Relaxed surfaces of Co4Ni (P63/mmc)

Miller indices refer to the conventional cell with roughly a = 4.9 Å, c = 20.0 Å. A slab's termination, or an adsorbate's site, needn't be the most stable one. Unless it was free, the lattice is the bulk crystal's, which may come from another functional.

A (0001) slab (32 Co and 8 Ni atoms, net moment 63.3 μB), relaxed in r2SCAN with the first 16 atoms held:
40
Lattice="4.9488 0 0 -2.4744 4.2858 0 0 0 32.0492" pbc="T T F"
Co 0 1.427 13.021
Co 2.474 1.429 13.021
Co -1.239 3.572 13.021
Co 1.239 3.572 13.021
Co 1.23 0.71 15.027
Co 3.719 0.71 15.027
Ni 0 2.857 15.023
Co 2.474 2.866 15.027
Co 0 1.418 17.034
Ni 2.474 1.429 17.022
Co -1.247 3.577 17.034
Co 1.247 3.577 17.034
Co 1.228 0.709 19.021
Co 3.721 0.709 19.021
Ni 0 2.857 19.033
Co 2.474 2.868 19.021
Ni 0 2.857 7.006
Co 1.24 0.716 7.079
Co 3.709 0.716 7.079
Co 2.474 2.854 7.079
Co 0 1.42 8.993
Ni 2.474 1.429 9.033
Co -1.244 3.576 8.993
Co 1.244 3.576 8.993
Co 1.229 0.71 11.024
Co 3.719 0.71 11.024
Ni 0 2.857 11.012
Co 2.474 2.866 11.024
Co 0 1.418 21.01
Ni 2.474 1.429 21.04
Co -1.246 3.577 21.01
Co 1.246 3.577 21.01
Co 1.237 0.714 23.05
Co 3.712 0.714 23.05
Co 2.474 2.857 23.05
Co 0 2.857 23.07
Co 0 1.43 24.974
Ni 2.474 1.429 25.027
Co -1.236 3.571 24.974
Co 1.236 3.571 24.974

A (0001) slab (32 Co and 8 Ni atoms, net moment 63.3 μB), relaxed in r2SCAN:
40
Lattice="4.9488 0 0 -2.4744 4.2858 0 0 0 32.0568" pbc="T T F"
Ni 2.474 1.429 7.009
Co 0 1.429 7.08
Co -1.236 3.571 7.08
Co 1.236 3.571 7.08
Co 1.23 0.71 8.996
Co 3.719 0.71 8.996
Ni 0 2.857 9.035
Co 2.474 2.866 8.996
Co 0 1.424 11.031
Co 2.474 1.429 11.021
Co -1.241 3.574 11.031
Co 1.241 3.574 11.031
Co 1.23 0.71 13.025
Co 3.718 0.71 13.025
Ni 0 2.857 13.027
Co 2.474 2.865 13.025
Co 0 1.417 15.035
Ni 2.474 1.429 15.022
Co -1.247 3.577 15.035
Co 1.247 3.577 15.035
Co 1.228 0.709 17.022
Co 3.721 0.709 17.022
Ni 0 2.857 17.035
Co 2.474 2.868 17.022
Co 0 1.421 19.032
Ni 2.474 1.429 19.03
Co -1.244 3.575 19.032
Co 1.244 3.575 19.032
Co 1.233 0.712 21.026
Co 3.716 0.712 21.026
Co 0 2.857 21.036
Co 2.474 2.862 21.026
Ni 2.474 1.429 23.022
Co 0 1.42 23.061
Co -1.245 3.576 23.061
Co 1.245 3.576 23.061
Co 1.238 0.715 24.977
Co 3.711 0.715 24.977
Ni 0 2.857 25.047
Co 2.474 2.856 24.977
